Relaxed structures from a DFT study of these cases:
- a Si dangling bond (backed by three Si, a model of the Pb1 centre) with added CH3 near the interface of SiO2 on Si(001)
- a Si dangling bond (backed by three Si, a model of the Pb1 centre) near the interface of SiO2 on Si(001)

They can include metastable forms and reference structures, such as a clean host or a free molecule. Learned potentials proposed many of the starting structures, and made any amorphous part.

A periodic cell (CH8O86Si166), relaxed in r2SCAN:
261
Lattice="12.1738 0 0 0 12.1738 0 -0.3008 0.1299 29.8115" pbc="T T T"
O 0.926 8.323 0.02
O 5.972 6.099 0.109
Si 9.373 11.277 0.14
O 3.85 1.372 0.243
Si 2.432 8.928 0.381
O 10.429 10.113 0.507
Si 2.289 0.929 0.553
Si 4.484 5.567 0.634
Si 5.322 1.923 0.736
Si 11.929 3.921 0.741
Si 7.458 6.651 0.682
Si 11.695 7.68 0.659
Si 7.13 10.646 0.714
Si 9.578 3.307 0.899
O 9.912 0.341 1.022
Si 2.345 10.977 1.671
Si 3.517 7.351 1.822
Si 10.909 9.447 1.95
Si 6.165 0.137 2.035
Si 1.138 2.446 1.957
Si 8.423 4.991 2.035
Si 12.102 5.875 2.001
Si 7.212 8.627 1.952
Si 4.834 3.757 2.073
Si 9.688 1.423 2.234
Si 5.329 8.028 3.245
Si 0.536 10.424 3.17
Si 4.189 11.574 3.168
Si 2.936 3.156 3.324
Si 1.77 6.655 3.267
Si 6.656 4.307 3.416
Si 10.251 5.565 3.404
Si 9.046 9.114 3.358
Si 7.856 0.74 3.503
Si 11.605 1.803 3.463
Si 3.554 1.235 4.576
Si 6 6.199 4.649
Si 1.138 8.561 4.556
Si 4.761 9.816 4.645
Si 10.888 3.694 4.712
Si 2.376 4.933 4.731
Si 8.461 10.982 4.702
Si -0.03 12.121 4.729
Si 7.226 2.529 4.827
Si 9.663 7.359 4.776
Si 1.791 0.625 6.032
Si 5.344 1.852 6.033
Si 4.212 5.544 6.049
Si 11.534 7.985 6.033
Si 2.94 9.168 5.989
Si 6.604 10.384 6.028
Si 9.084 3.103 6.113
Si 0.534 4.323 6.06
Si 7.809 6.753 6.072
Si 10.284 11.57 6.067
Si 5.994 0.037 7.392
Si 9.682 1.244 7.414
Si 1.151 2.47 7.382
Si 4.784 3.691 7.394
Si 8.441 4.929 7.438
Si -0.062 6.15 7.406
Si 3.577 7.366 7.392
Si 7.214 8.575 7.424
Si 10.894 9.768 7.436
Si 2.367 10.979 7.394
Si 7.833 0.65 8.746
Si 11.504 1.872 8.76
Si 2.965 3.091 8.753
Si 6.608 4.286 8.772
Si 10.283 5.542 8.769
Si 1.763 6.738 8.762
Si 5.398 7.951 8.781
Si 9.053 9.158 8.785
Si 0.543 10.405 8.774
Si 4.181 11.585 8.76
Si -0.067 0.065 10.131
Si 3.568 1.257 10.104
Si 7.24 2.47 10.125
Si 10.904 3.706 10.121
Si 2.379 4.91 10.125
Si 5.993 6.105 10.147
Si 1.132 8.56 10.109
Si 4.792 9.777 10.13
Si 8.442 11.009 10.113
Si 9.646 7.321 10.153
Si 1.753 0.67 11.495
Si 5.398 1.853 11.457
Si 9.069 3.113 11.479
Si 0.574 4.287 11.486
Si 4.176 5.505 11.533
Si 7.822 6.689 11.522
Si 11.487 7.939 11.475
Si 2.956 9.147 11.458
Si 6.617 10.405 11.474
Si 10.266 11.636 11.468
Si 6.001 0.057 12.84
Si 9.684 1.305 12.834
Si -0.028 6.111 12.824
Si 7.193 8.558 12.803
Si 10.837 9.778 12.784
Si 2.337 10.97 12.783
Si 1.191 2.491 12.904
Si 4.811 3.645 12.859
Si 8.451 4.873 12.93
Si 3.537 7.356 12.869
Si 8.995 9.206 14.135
Si 0.505 10.332 14.106
Si 4.146 11.557 14.146
Si 7.834 0.752 14.173
Si 11.501 1.907 14.223
Si 10.362 5.518 14.199
Si 5.378 7.986 14.18
Si 3.055 3.017 14.297
Si 6.583 4.23 14.288
Si 1.741 6.704 14.266
Si 9.726 7.407 15.449
Si -0.095 12.16 15.434
Si 5.979 6.166 15.499
Si 8.373 11.072 15.454
Si 3.596 1.107 15.64
Si 10.928 3.715 15.648
Si 2.508 4.893 15.613
Si 1.053 8.552 15.576
Si 4.777 9.787 15.568
Si 7.155 2.398 15.757
Si 7.946 6.592 16.657
Si 10.284 11.447 16.739
Si 1.781 0.109 16.82
Si 2.832 9.357 16.838
Si 6.444 10.931 16.796
Si 8.893 3.557 16.897
Si 0.685 4.326 16.938
Si 11.252 8.469 16.905
Si 5.545 1.057 17.009
Si 4.309 5.572 17.025
O 8.297 5.068 17.145
O 10.736 9.966 17.276
O 2.326 10.827 17.342
O 0.396 5.789 17.597
H 4.801 4.348 17.728
H 10.04 0.161 17.908
O 7.844 7.628 17.913
O 1.27 0.776 18.215
O 1.043 3.364 18.212
O 3.066 8.424 18.181
O 6.883 10.161 18.194
O 9.235 3.102 18.436
O 11.347 7.849 18.415
Si 4.139 7.295 18.664
Si 11.714 6.346 18.847
Si 7.024 8.672 18.823
O 10.375 5.469 18.999
O 5.533 8.069 18.976
Si 1.592 2.104 19.06
Si 4.613 1.357 19.206
O 3.203 2.204 19.249
Si 9.676 4.146 19.604
O 4.329 12.027 19.793
O 3.711 6.693 20.135
O 5.628 2.137 20.204
O 0.437 6.32 20.171
O 7.834 8.795 20.212
O 0.799 1.978 20.466
O 10.773 3.411 20.497
O 8.408 4.63 20.453
H 2.135 11.001 20.564
O 6.066 5.691 20.793
Si 3.466 11.378 21.03
O 10.594 0.86 21.124
O 8.008 1.464 21.081
H 2.41 7.938 21.121
O 8.719 11.134 21.103
Si 11.539 2.186 21.184
Si 4.704 6.334 21.389
Si 6.559 2.02 21.52
Si 7.269 4.912 21.536
Si 8.128 9.69 21.527
Si 9.116 0.424 21.638
O 4.218 10.076 21.631
Si 0.545 6.899 21.672
O 1.738 7.978 21.809
O 6.737 3.504 22.14
O 11.327 7.613 22.059
O 3.355 0.319 22.202
O 5.08 7.687 22.175
O 4.006 5.227 22.334
O 6.729 9.819 22.316
O 9.21 9.027 22.506
O 5.868 1.056 22.636
O 0.763 5.608 22.625
Si 5.239 9.248 22.557
O 11.761 2.628 22.723
O 7.767 5.836 22.773
Si 4.34 1.112 23.202
O 3.89 2.658 23.152
O 9.964 4.571 23.2
Si 10.399 8.222 23.217
O 9.035 0.489 23.257
Si 3.871 4.202 23.581
Si 10.979 3.49 23.847
Si 8.95 5.647 23.863
O 9.733 7.035 24.106
Si 1.058 5.255 24.166
O 11.295 9.141 24.212
O 4.96 9.415 24.153
O 2.45 4.471 24.291
O 11.315 0.243 24.449
Si 9.852 0.911 24.577
O 4.252 0.433 24.677
O 10.058 2.505 24.731
O -0.102 4.274 24.742
O 5.036 4.455 24.686
O 1.083 6.626 25.002
O 4.836 7.004 25.039
O 1.699 11.985 24.954
O 8.389 5.106 25.27
Si 5.413 8.471 25.393
O 7.037 8.503 25.583
Si 0.225 12.15 25.604
Si 4.948 5.601 25.829
Si 11.169 9.37 25.82
Si 3.09 12.256 25.751
O 9.101 0.413 25.893
O 9.573 9.423 26.063
O -0.251 10.741 26.29
Si 1.075 7.352 26.44
O 2.197 8.518 26.389
O 0.328 1.304 26.573
O 11.824 8.113 26.625
Si 8.06 9.267 26.591
O 2.925 1.371 26.731
Si 7.743 5.082 26.744
O 3.67 5.283 26.744
O 6.272 5.75 26.733
O 3.305 10.971 26.707
O 4.74 8.881 26.81
O 7.463 10.761 26.796
O 7.449 3.566 27.201
Si 3.26 9.43 27.188
Si 8.303 12.09 27.182
Si 1.577 1.923 27.453
O 1.772 3.547 27.594
O 1.377 6.209 27.57
O 7.305 1.05 27.735
Si 2.48 5.016 27.794
O 8.719 5.889 27.76
O 8.15 8.48 27.999
Si 7.306 2.518 28.412
O 9.327 11.722 28.375
H 5.713 9.807 28.529
H 5.636 11.572 28.495
Si 8.716 7.169 28.789
O 2.908 9.286 28.763
O 1.304 1.227 28.892
H -0.14 4.299 29.146
C 5.591 10.695 29.136
O 5.921 2.582 29.265
O 8.586 2.805 29.349
O 3.166 5.17 29.258
O 10.239 7.438 29.337
H 4.606 10.671 29.599

A periodic cell (CH8O86Si166), relaxed in r2SCAN:
261
Lattice="12.1738 0 0 0 12.1738 0 -0.3008 0.1299 29.8115" pbc="T T T"
O 0.919 8.322 0.013
O 5.965 6.097 0.102
Si 9.364 11.275 0.132
O 3.843 1.372 0.235
Si 2.424 8.927 0.374
Si 2.283 0.928 0.546
O 10.421 10.111 0.5
Si 4.477 5.566 0.627
Si 5.315 1.923 0.729
Si 11.922 3.92 0.733
Si 7.45 6.649 0.675
Si 11.688 7.679 0.652
Si 7.122 10.645 0.706
Si 9.572 3.305 0.892
O 9.904 0.339 1.015
Si 2.338 10.977 1.664
Si 3.51 7.349 1.815
Si 7.205 8.625 1.946
Si 10.901 9.446 1.943
Si 6.158 0.136 2.028
Si 1.131 2.445 1.95
Si 8.416 4.989 2.028
Si 12.095 5.874 1.994
Si 4.827 3.756 2.066
Si 9.681 1.422 2.227
Si 5.321 8.027 3.238
Si 0.529 10.423 3.162
Si 4.182 11.573 3.16
Si 2.929 3.155 3.317
Si 1.762 6.653 3.26
Si 6.649 4.306 3.409
Si 10.244 5.564 3.396
Si 9.038 9.113 3.351
Si 7.849 0.739 3.496
Si 11.598 1.801 3.456
Si 1.13 8.56 4.549
Si 3.547 1.234 4.569
Si 5.993 6.198 4.642
Si 4.753 9.815 4.638
Si 10.88 3.693 4.704
Si 2.368 4.931 4.724
Si 8.453 10.981 4.695
Si -0.037 12.12 4.722
Si 7.219 2.528 4.82
Si 9.655 7.357 4.769
Si 1.783 0.624 6.025
Si 5.337 1.85 6.026
Si 4.205 5.542 6.042
Si 11.527 7.983 6.026
Si 2.933 9.166 5.981
Si 6.597 10.383 6.021
Si 9.077 3.101 6.106
Si 0.526 4.321 6.053
Si 7.801 6.751 6.065
Si 10.277 11.569 6.06
Si 5.987 0.035 7.386
Si 9.675 1.242 7.407
Si 1.143 2.468 7.375
Si 4.777 3.69 7.387
Si 8.434 4.928 7.431
Si -0.069 6.149 7.399
Si 3.57 7.364 7.385
Si 7.207 8.573 7.417
Si 10.886 9.766 7.429
Si 2.36 10.978 7.387
Si 7.825 0.648 8.739
Si 2.958 3.09 8.746
Si 11.497 1.87 8.753
Si 6.601 4.284 8.765
Si 10.275 5.54 8.762
Si 1.756 6.737 8.755
Si 5.39 7.949 8.774
Si 9.046 9.156 8.778
Si 0.536 10.404 8.767
Si 4.173 11.584 8.754
Si -0.074 0.063 10.124
Si 3.561 1.255 10.097
Si 7.233 2.468 10.118
Si 10.897 3.704 10.114
Si 2.372 4.908 10.118
Si 5.986 6.103 10.14
Si 9.639 7.32 10.147
Si 1.125 8.558 10.102
Si 4.785 9.775 10.123
Si 8.435 11.007 10.106
Si 1.746 0.668 11.488
Si 5.391 1.851 11.45
Si 9.062 3.111 11.472
Si 0.567 4.285 11.479
Si 4.168 5.503 11.526
Si 7.815 6.688 11.515
Si 11.48 7.937 11.468
Si 2.949 9.145 11.451
Si 6.61 10.403 11.467
Si 10.258 11.634 11.461
Si 5.994 0.055 12.834
Si 9.678 1.304 12.827
Si -0.034 6.109 12.817
Si 7.186 8.556 12.796
Si 10.83 9.776 12.777
Si 2.331 10.968 12.776
Si 1.184 2.49 12.897
Si 4.804 3.643 12.852
Si 8.444 4.872 12.923
Si 3.53 7.354 12.862
Si 8.988 9.204 14.128
Si 0.498 10.33 14.099
Si 4.139 11.556 14.139
Si 7.827 0.75 14.166
Si 11.494 1.906 14.216
Si 10.355 5.516 14.192
Si 5.371 7.984 14.174
Si 3.049 3.014 14.29
Si 6.576 4.229 14.281
Si 1.734 6.702 14.259
Si 9.719 7.405 15.442
Si 8.366 11.07 15.448
Si -0.102 12.158 15.427
Si 5.972 6.165 15.492
Si 3.589 1.105 15.633
Si 10.921 3.713 15.641
Si 2.501 4.891 15.606
Si 1.046 8.55 15.569
Si 4.77 9.786 15.561
Si 7.148 2.396 15.75
Si 7.94 6.59 16.651
Si 10.278 11.445 16.733
Si 1.775 0.107 16.813
Si 2.826 9.356 16.831
Si 6.437 10.93 16.79
Si 8.887 3.555 16.89
Si 0.679 4.324 16.931
Si 11.245 8.467 16.898
Si 5.538 1.054 17.003
Si 4.302 5.57 17.019
O 8.291 5.066 17.138
O 10.73 9.964 17.269
O 2.32 10.826 17.335
O 0.39 5.787 17.59
H 4.794 4.347 17.723
H 10.035 0.159 17.901
O 7.838 7.626 17.907
O 1.263 0.774 18.208
O 1.037 3.362 18.206
O 3.059 8.422 18.174
O 6.876 10.159 18.188
O 9.228 3.1 18.429
O 11.34 7.846 18.408
Si 4.133 7.293 18.657
Si 11.708 6.344 18.84
Si 7.018 8.671 18.817
O 10.369 5.467 18.992
O 5.527 8.067 18.97
Si 1.585 2.102 19.053
Si 4.607 1.355 19.199
O 3.197 2.201 19.242
Si 9.669 4.144 19.597
O 4.324 12.025 19.786
O 3.704 6.692 20.129
O 5.622 2.135 20.196
O 0.431 6.319 20.164
O 7.828 8.794 20.205
O 8.401 4.628 20.445
O 0.792 1.976 20.459
O 10.766 3.409 20.491
H 2.129 10.999 20.557
O 6.059 5.689 20.786
Si 3.46 11.377 21.023
O 10.588 0.858 21.117
O 8.002 1.462 21.074
H 2.401 7.939 21.116
O 8.712 11.132 21.095
Si 11.532 2.184 21.177
Si 4.697 6.332 21.382
Si 6.553 2.018 21.513
Si 7.262 4.91 21.529
Si 8.121 9.688 21.52
Si 9.109 0.422 21.631
O 4.211 10.075 21.625
Si 0.538 6.896 21.665
O 1.73 7.976 21.805
O 6.731 3.503 22.133
O 11.319 7.609 22.052
O 3.348 0.318 22.195
O 5.073 7.685 22.169
O 3.999 5.226 22.327
O 6.722 9.816 22.31
O 9.204 9.027 22.499
O 5.861 1.055 22.629
O 0.756 5.605 22.617
Si 5.232 9.246 22.551
O 11.754 2.626 22.716
O 7.76 5.835 22.765
O 3.883 2.657 23.144
O 9.028 0.488 23.25
Si 4.333 1.111 23.194
O 9.958 4.57 23.193
Si 10.392 8.22 23.21
Si 3.865 4.2 23.573
Si 10.972 3.489 23.839
Si 8.943 5.645 23.856
O 9.725 7.034 24.1
O 4.953 9.413 24.147
Si 1.051 5.253 24.159
O 11.289 9.138 24.204
O 2.444 4.471 24.284
O 11.309 0.241 24.441
Si 9.846 0.91 24.569
O 4.245 0.431 24.67
O 10.051 2.503 24.723
O -0.108 4.271 24.735
O 5.03 4.454 24.678
O 1.692 11.984 24.947
O 1.075 6.624 24.994
O 4.829 7.002 25.031
O 8.382 5.104 25.263
Si 5.407 8.469 25.387
O 7.03 8.502 25.576
Si 0.218 12.149 25.596
Si 3.083 12.254 25.744
Si 4.941 5.599 25.822
Si 11.162 9.368 25.813
O 9.094 0.413 25.886
O 9.566 9.42 26.055
O -0.258 10.739 26.282
Si 1.068 7.35 26.433
O 2.19 8.515 26.382
O 0.321 1.302 26.565
O 11.817 8.111 26.618
Si 8.054 9.266 26.584
O 2.918 1.369 26.723
Si 7.736 5.081 26.737
O 3.663 5.281 26.737
O 6.265 5.747 26.726
O 3.297 10.969 26.698
O 4.734 8.878 26.804
O 7.457 10.759 26.789
O 7.444 3.565 27.194
Si 3.253 9.428 27.18
Si 8.296 12.089 27.174
Si 1.57 1.921 27.446
O 1.766 3.545 27.587
O 1.369 6.207 27.562
O 7.297 1.049 27.728
Si 2.473 5.014 27.787
O 8.711 5.889 27.752
O 8.143 8.48 27.993
Si 7.299 2.517 28.405
O 9.32 11.721 28.368
H 5.708 9.804 28.52
H 5.629 11.569 28.487
Si 8.709 7.169 28.782
O 2.901 9.284 28.756
O 1.297 1.225 28.885
H -0.146 4.298 29.138
C 5.584 10.691 29.128
O 5.914 2.582 29.257
O 8.579 2.802 29.343
O 3.159 5.169 29.251
O 10.232 7.437 29.33
H 4.598 10.667 29.589

A periodic cell (CH8O86Si166), relaxed in r2SCAN:
261
Lattice="12.1738 0 0 0 12.1738 0 -0.3008 0.1299 29.8115" pbc="T T T"
O 0.922 8.316 0.017
O 5.968 6.092 0.106
Si 9.368 11.27 0.136
O 3.846 1.365 0.239
Si 2.427 8.921 0.378
Si 2.286 0.922 0.55
O 10.425 10.106 0.504
Si 4.48 5.56 0.631
Si 5.318 1.917 0.732
Si 11.925 3.914 0.737
Si 7.453 6.644 0.679
Si 11.691 7.673 0.655
Si 7.126 10.639 0.711
Si 9.575 3.3 0.896
O 9.908 0.335 1.017
Si 2.341 10.97 1.668
Si 3.512 7.343 1.819
Si 7.208 8.619 1.95
Si 10.904 9.439 1.947
Si 6.16 0.129 2.031
Si 1.134 2.438 1.954
Si 8.419 4.984 2.032
Si 12.098 5.867 1.998
Si 4.83 3.749 2.07
Si 9.684 1.416 2.23
Si 5.324 8.02 3.242
Si 0.531 10.416 3.166
Si 4.184 11.566 3.164
Si 2.932 3.149 3.321
Si 1.765 6.647 3.264
Si 6.651 4.299 3.413
Si 10.247 5.558 3.4
Si 9.041 9.107 3.355
Si 7.852 0.732 3.499
Si 11.601 1.795 3.46
Si 3.55 1.228 4.572
Si 5.996 6.191 4.645
Si 1.133 8.554 4.553
Si 4.756 9.808 4.642
Si 10.883 3.687 4.708
Si 2.371 4.925 4.728
Si 8.456 10.974 4.699
Si -0.035 12.114 4.726
Si 7.222 2.521 4.823
Si 9.658 7.351 4.773
Si 1.786 0.617 6.029
Si 5.34 1.844 6.029
Si 4.208 5.536 6.045
Si 11.53 7.977 6.03
Si 2.936 9.16 5.985
Si 6.6 10.377 6.025
Si 9.08 3.095 6.109
Si 0.529 4.315 6.056
Si 7.804 6.745 6.068
Si 10.28 11.562 6.063
Si 9.677 1.236 7.411
Si 1.146 2.462 7.378
Si 4.779 3.683 7.391
Si 8.436 4.922 7.435
Si -0.066 6.142 7.403
Si 3.572 7.358 7.389
Si 7.21 8.567 7.42
Si 10.889 9.76 7.433
Si 2.362 10.971 7.391
Si 5.989 12.203 7.389
Si 7.828 0.642 8.743
Si 2.96 3.083 8.749
Si 11.5 1.864 8.756
Si 6.603 4.278 8.768
Si 10.278 5.534 8.765
Si 1.759 6.73 8.759
Si 5.393 7.943 8.777
Si 9.048 9.15 8.782
Si 0.538 10.398 8.771
Si 4.176 11.578 8.757
Si -0.071 0.057 10.128
Si 3.564 1.249 10.101
Si 7.235 2.462 10.122
Si 10.9 3.698 10.117
Si 2.375 4.902 10.122
Si 5.989 6.097 10.143
Si 1.128 8.552 10.105
Si 4.788 9.769 10.126
Si 8.438 11.001 10.11
Si 9.642 7.313 10.15
Si 1.749 0.662 11.492
Si 5.394 1.845 11.454
Si 9.064 3.105 11.475
Si 0.57 4.279 11.482
Si 4.171 5.497 11.53
Si 7.817 6.681 11.518
Si 11.483 7.931 11.471
Si 2.952 9.139 11.454
Si 6.613 10.397 11.471
Si 10.261 11.628 11.465
Si 9.68 1.297 12.83
Si -0.032 6.103 12.82
Si 7.189 8.55 12.799
Si 10.833 9.77 12.78
Si 2.333 10.961 12.78
Si 5.997 12.223 12.837
Si 1.187 2.483 12.9
Si 4.807 3.637 12.856
Si 8.447 4.865 12.927
Si 3.532 7.348 12.866
Si 8.991 9.198 14.131
Si 0.501 10.324 14.102
Si 4.142 11.549 14.142
Si 7.83 0.744 14.17
Si 11.497 1.9 14.22
Si 10.358 5.51 14.196
Si 5.374 7.978 14.177
Si 3.052 3.008 14.294
Si 6.579 4.222 14.285
Si 1.737 6.695 14.263
Si 9.722 7.4 15.445
Si -0.099 12.152 15.43
Si 5.975 6.158 15.496
Si 8.369 11.064 15.451
Si 3.592 1.099 15.637
Si 10.924 3.707 15.644
Si 2.504 4.885 15.61
Si 1.049 8.544 15.572
Si 4.773 9.78 15.565
Si 7.151 2.39 15.755
Si 7.942 6.584 16.654
Si 10.281 11.439 16.736
Si 1.777 0.101 16.817
Si 2.829 9.35 16.834
Si 6.44 10.924 16.793
Si 8.89 3.549 16.894
Si 0.682 4.318 16.935
Si 11.248 8.461 16.902
Si 5.541 1.048 17.006
Si 4.305 5.564 17.023
O 8.294 5.061 17.142
O 10.733 9.958 17.273
O 2.323 10.819 17.339
O 0.393 5.781 17.594
H 4.797 4.341 17.727
H 10.037 0.153 17.904
O 7.84 7.621 17.91
O 1.266 0.768 18.212
O 1.039 3.356 18.209
O 3.062 8.416 18.178
O 6.879 10.154 18.191
O 9.232 3.095 18.432
O 11.343 7.841 18.411
Si 4.136 7.287 18.661
Si 11.712 6.338 18.844
Si 7.021 8.665 18.82
O 10.373 5.462 18.997
O 5.53 8.062 18.974
Si 1.588 2.096 19.056
Si 4.609 1.348 19.203
O 3.2 2.196 19.245
Si 9.673 4.139 19.601
O 4.325 12.018 19.789
O 3.708 6.687 20.133
O 5.624 2.128 20.2
O 0.436 6.315 20.167
O 7.83 8.788 20.209
O 8.405 4.623 20.449
O 0.795 1.97 20.463
O 10.769 3.403 20.495
H 2.132 10.989 20.563
O 6.062 5.684 20.789
Si 3.463 11.369 21.027
O 10.591 0.852 21.121
O 8.005 1.456 21.077
H 2.406 7.939 21.119
O 8.715 11.126 21.1
Si 11.536 2.178 21.181
Si 4.701 6.326 21.385
Si 6.556 2.012 21.516
Si 7.265 4.905 21.532
Si 8.124 9.682 21.524
Si 9.112 0.417 21.635
O 4.215 10.068 21.629
Si 0.543 6.893 21.668
O 1.733 7.975 21.806
O 6.733 3.497 22.136
O 11.324 7.604 22.056
O 3.351 0.311 22.199
O 5.076 7.679 22.173
O 4.003 5.219 22.33
O 6.726 9.81 22.315
O 9.208 9.02 22.502
O 5.865 1.049 22.633
O 0.764 5.601 22.62
Si 5.236 9.239 22.555
O 11.758 2.62 22.72
O 7.763 5.828 22.769
O 3.886 2.651 23.149
Si 4.336 1.104 23.198
O 9.961 4.563 23.197
Si 10.395 8.214 23.213
O 9.032 0.484 23.253
Si 3.868 4.194 23.577
Si 10.976 3.483 23.843
Si 8.946 5.639 23.859
O 9.729 7.027 24.103
Si 1.056 5.249 24.162
O 11.292 9.133 24.208
O 4.955 9.407 24.151
O 2.448 4.465 24.288
O 11.311 0.235 24.446
Si 9.849 0.904 24.573
O 4.248 0.425 24.674
O 10.056 2.498 24.728
O -0.104 4.267 24.737
O 5.034 4.448 24.682
O 1.079 6.62 24.997
O 4.832 6.996 25.036
O 1.696 11.977 24.951
O 8.385 5.098 25.267
Si 5.409 8.463 25.391
O 7.033 8.496 25.58
Si 0.222 12.143 25.6
Si 3.086 12.248 25.748
Si 4.944 5.593 25.826
Si 11.165 9.362 25.817
O 9.096 0.407 25.889
O 9.569 9.416 26.059
O -0.255 10.733 26.286
Si 1.071 7.344 26.436
O 2.194 8.509 26.387
O 0.325 1.296 26.569
O 11.82 8.105 26.622
Si 8.057 9.26 26.587
O 2.921 1.363 26.727
Si 7.739 5.075 26.741
O 3.666 5.275 26.741
O 6.268 5.742 26.73
O 3.3 10.963 26.703
O 4.737 8.873 26.808
O 7.46 10.754 26.792
O 7.446 3.559 27.197
Si 3.256 9.422 27.185
Si 8.299 12.083 27.178
Si 1.573 1.915 27.45
O 1.769 3.539 27.591
O 1.372 6.2 27.565
O 7.301 1.043 27.732
Si 2.476 5.008 27.791
O 8.714 5.883 27.756
O 8.147 8.474 27.996
Si 7.302 2.511 28.409
O 9.323 11.714 28.371
H 5.712 9.797 28.525
H 5.635 11.563 28.49
Si 8.711 7.162 28.785
O 2.905 9.279 28.76
O 1.3 1.219 28.889
H -0.143 4.292 29.142
C 5.589 10.685 29.132
O 5.917 2.576 29.261
O 8.583 2.797 29.346
O 3.161 5.163 29.255
O 10.234 7.431 29.334
H 4.603 10.662 29.593
